Relaxed structures from a DFT study of the reaction N2H4* → NH2NH* + H* on Mo(110) precovered with 8.9 Cl per nm²

They can include metastable forms and reference structures, such as a clean host or a free molecule. Learned potentials proposed many of the starting structures, and made any amorphous part.

A slab (Cl10Mo64), relaxed in rev-vdW-DF2 with the first 32 atoms held:
74
Lattice="10.9074 0 0 -3.6358 10.2836 0 0 0 25" pbc="T T F"
Mo 0 0 6
Mo 2.727 0 6
Mo 5.454 0 6
Mo 8.181 0 6
Mo -0.909 2.571 6
Mo 1.818 2.571 6
Mo 4.545 2.571 6
Mo 7.272 2.571 6
Mo -1.818 5.142 6
Mo 0.909 5.142 6
Mo 3.636 5.142 6
Mo 6.363 5.142 6
Mo -2.727 7.713 6
Mo 0 7.713 6
Mo 2.727 7.713 6
Mo 5.454 7.713 6
Mo 0.909 1.285 8.226
Mo 3.636 1.285 8.226
Mo 6.363 1.285 8.226
Mo 9.089 1.285 8.226
Mo 0 3.856 8.226
Mo 2.727 3.856 8.226
Mo 5.454 3.856 8.226
Mo 8.181 3.856 8.226
Mo -0.909 6.427 8.226
Mo 1.818 6.427 8.226
Mo 4.545 6.427 8.226
Mo 7.272 6.427 8.226
Mo -1.818 8.998 8.226
Mo 0.909 8.998 8.226
Mo 3.636 8.998 8.226
Mo 6.363 8.998 8.226
Mo 5.455 0.011 10.408
Mo -0.91 2.572 10.425
Mo 7.282 2.586 10.398
Mo 0.91 5.147 10.425
Mo 9.078 5.127 10.398
Mo -0.009 7.708 10.409
Mo 2.73 7.711 10.441
Mo 4.541 10.28 10.425
Mo 2.727 0.001 10.501
Mo 4.539 2.562 10.463
Mo 3.639 5.138 10.536
Mo 6.361 5.143 10.452
Mo -2.719 7.721 10.463
Mo 5.46 7.71 10.536
Mo 1.834 2.556 10.553
Mo -3.616 10.274 10.553
Mo 6.361 1.301 12.517
Mo 8.179 3.856 12.516
Mo -0.925 6.423 12.517
Mo 0.905 9.004 12.521
Mo 0.868 1.315 12.646
Mo 9.006 1.301 12.647
Mo -0.043 3.93 12.645
Mo 2.711 3.87 12.646
Mo 6.345 9.009 12.647
Mo 5.504 3.783 12.675
Mo 1.821 6.439 12.667
Mo 4.558 6.419 12.658
Mo 7.358 6.404 12.675
Mo 3.63 8.992 12.663
Mo 3.689 1.243 12.84
Mo -1.757 8.963 12.838
Cl 5.357 0.209 14.541
Cl -0.607 2.357 14.53
Cl 5.958 5.429 14.548
Cl -0.225 7.732 14.54
Cl 3.998 3.046 14.607
Cl 1.357 4.785 14.574
Cl 3.271 7.329 14.605
Cl 7.553 8.072 14.606
Cl 5.03 9.98 14.574
Cl 2.061 0.472 14.652
